Relaxed structures: I4/mmm Rb2HgO2(101) on P63/mmc Li3P(10-10)

2 cells of Rb2HgO2(101) on 2 of Li3P(10-10), with [010] along [1-210]; the film is strained by +3.3% and +1.6% in the plane and −2.0% along its normal. The learned potential PET-MAD placed the film on the substrate, for up to three pairs of terminations. DFT then relaxed up to 6 Å on each side of the interface, with the rest of the substrate held and the rest of the film rigid, and the same atoms of each slab alone.

The interface (10 Hg, 84 Li, 20 O, 28 P and 20 Rb atoms), relaxed in r2SCAN+rVV10:
162
Lattice="4.221 0 0 0 15.0677 0 0 0 57.6" pbc="T T F"
Li 2.117 5.649 6.74
Li 2.117 13.183 6.74
Li 0.002 0.558 8.009
Li 4.218 3.203 8.009
P 0.005 5.648 7.952
Li 0.002 8.092 8.009
Li 4.218 10.737 8.009
P 0.005 13.182 7.952
P 2.112 1.881 9.011
P 2.112 9.415 9.011
Li 2.108 4.408 9.144
Li 2.113 6.889 9.148
Li 2.108 11.942 9.144
Li 2.113 14.423 9.148
Li 0.001 1.877 10.319
Li 0.001 9.411 10.319
Li 0.002 5.645 10.367
Li 0.002 13.179 10.367
Li 2.108 0.635 11.552
Li 2.11 3.132 11.551
P 2.112 5.651 11.574
Li 2.108 8.169 11.552
Li 2.11 10.666 11.551
P 2.112 13.185 11.574
P 0 1.884 12.765
Li 0 4.399 12.765
Li 0 6.902 12.765
P 0 9.417 12.765
Li 0 11.933 12.765
Li 0 14.435 12.765
Li 2.111 1.884 13.983
Li 2.111 5.65 13.983
Li 2.111 9.417 13.983
Li 2.111 13.184 13.983
Li 0 0.632 15.202
Li 0 3.135 15.202
P 0 5.65 15.202
Li 0 8.166 15.202
Li 0 10.668 15.202
P 0 13.184 15.202
P 2.111 1.884 16.42
Li 2.111 4.399 16.42
Li 2.111 6.902 16.42
P 2.111 9.417 16.42
Li 2.111 11.933 16.42
Li 2.111 14.435 16.42
Li 0 1.884 17.639
Li 0 5.65 17.639
Li 0 9.417 17.639
Li 0 13.184 17.639
Li 2.111 0.632 18.857
Li 2.111 3.135 18.857
P 2.111 5.65 18.857
Li 2.111 8.166 18.857
Li 2.111 10.668 18.857
P 2.111 13.184 18.857
P 0 1.884 20.076
Li 0 4.399 20.076
Li 0 6.902 20.076
P 0 9.417 20.076
Li 0 11.933 20.076
Li 0 14.435 20.076
Li 2.111 1.884 21.294
Li 2.111 5.65 21.294
Li 2.111 9.417 21.294
Li 2.111 13.184 21.294
Li 0 0.632 22.513
Li 0 3.135 22.513
P 0 5.65 22.513
Li 0 8.166 22.513
Li 0 10.668 22.513
P 0 13.184 22.513
P 2.111 1.884 23.731
Li 2.111 4.399 23.731
Li 2.111 6.902 23.731
P 2.111 9.417 23.731
Li 2.111 11.933 23.731
Li 2.111 14.435 23.731
Li 0 1.884 24.95
Li 0 5.65 24.95
Li 0 9.417 24.95
Li 0 13.184 24.95
Li 2.111 0.632 26.168
Li 2.111 3.135 26.168
P 2.111 5.65 26.168
Li 2.111 8.166 26.168
Li 2.111 10.668 26.168
P 2.111 13.184 26.168
Li 4.221 14.392 27.21
Li 4.217 6.898 27.26
P 0.002 9.371 27.335
P 4.212 1.839 27.37
Li 4.215 4.369 27.494
Li 0.003 11.872 27.651
Li 2.102 5.891 28.547
Li 2.1 1.942 28.584
Li 2.112 9.499 28.601
Li 2.115 13.627 28.689
Li 4.214 8.223 29.617
Li 0.045 0.56 29.681
P 4.205 5.667 29.913
Li 4.186 2.989 30.018
P 0.003 13.143 30.031
Li 2.1 11.829 30.369
Li 2.091 4.318 30.528
Li 0.007 10.536 30.488
Li 2.098 6.939 30.865
P 2.045 1.926 30.997
P 2.118 9.337 31.043
Li 2.282 14.533 31.548
Li 4.156 0.847 32.208
Li 0.003 8.123 32.21
Rb 0.19 4.514 33.302
Rb 2.584 11.938 33.407
O 2.985 14.86 33.384
O 0.23 7.354 33.9
Hg 2.49 1.622 34.135
Hg 0.372 9.224 34.562
O 2.255 3.435 34.928
O 0.444 11.125 35.115
Rb 2.373 6.322 35.561
Rb 0.406 13.908 35.55
Rb 0.255 3.331 36.938
Rb 2.489 10.907 37.069
O 0.305 6.115 37.543
O 2.489 13.67 37.487
Hg 2.444 0.456 38.157
Hg 0.333 7.99 38.157
O 2.439 2.287 38.858
O 0.329 9.82 38.858
Rb 2.445 5.089 39.373
Rb 0.335 12.623 39.373
Rb 0.329 2.213 40.788
Rb 2.44 9.747 40.788
O 0.339 5.017 41.303
O 2.45 12.551 41.303
Hg 0.333 6.846 42.007
Hg 2.444 14.38 42.007
O 2.439 1.143 42.708
O 0.329 8.677 42.708
Rb 2.445 3.946 43.222
Rb 0.335 11.48 43.222
Rb 0.329 1.069 44.638
Rb 2.44 8.603 44.638
O 0.339 3.873 45.153
O 2.45 11.407 45.153
Hg 0.333 5.703 45.857
Hg 2.444 13.236 45.857
O 2.437 0.056 46.438
O 0.327 7.59 46.438
Rb 2.445 2.752 47.133
Rb 0.334 10.286 47.133
Rb 2.442 7.273 48.406
Rb 0.332 14.807 48.406
O 0.338 2.455 49.338
O 2.449 9.989 49.338
Hg 0.336 4.409 49.742
Hg 2.446 11.942 49.742
O 0.333 6.332 50.048
O 2.443 13.866 50.048
Rb 2.446 1.324 50.853
Rb 0.336 8.858 50.853

The strained slab of I4/mmm Rb2HgO2(101) alone (10 Hg, 20 O and 20 Rb atoms), relaxed in r2SCAN+rVV10:
50
Lattice="4.221 0 0 0 15.0677 0 0 0 30.72" pbc="T T F"
Rb 0.311 4.773 6.567
Rb 2.422 12.307 6.567
O 0.317 7.299 7.334
O 2.428 14.833 7.334
Hg 2.425 1.687 7.654
Hg 0.314 9.221 7.654
O 2.421 3.645 8.031
O 0.311 11.179 8.03
Rb 2.426 6.377 8.97
Rb 0.316 13.911 8.97
Rb 0.313 3.356 10.239
Rb 2.424 10.89 10.238
O 0.317 6.059 10.931
O 2.427 13.593 10.931
Hg 2.425 0.41 11.509
Hg 0.315 7.944 11.509
O 2.421 2.241 12.211
O 0.31 9.775 12.211
Rb 2.427 5.044 12.725
Rb 0.316 12.578 12.725
Rb 0.311 2.167 14.14
Rb 2.421 9.701 14.14
O 0.321 4.971 14.655
O 2.432 12.505 14.655
Hg 0.315 6.8 15.359
Hg 2.425 14.334 15.359
O 2.421 1.098 16.06
O 0.31 8.632 16.06
Rb 2.427 3.9 16.575
Rb 0.316 11.434 16.575
Rb 0.311 1.024 17.99
Rb 2.421 8.558 17.99
O 0.321 3.828 18.505
O 2.432 11.362 18.505
Hg 0.315 5.657 19.209
Hg 2.425 13.191 19.209
O 2.419 0.011 19.79
O 0.308 7.545 19.79
Rb 2.426 2.707 20.485
Rb 0.316 10.241 20.485
Rb 2.424 7.228 21.759
Rb 0.313 14.761 21.759
O 0.32 2.409 22.69
O 2.43 9.943 22.69
Hg 0.317 4.363 23.094
Hg 2.428 11.897 23.094
O 0.314 6.286 23.401
O 2.425 13.82 23.401
Rb 2.428 1.279 24.206
Rb 0.318 8.813 24.206
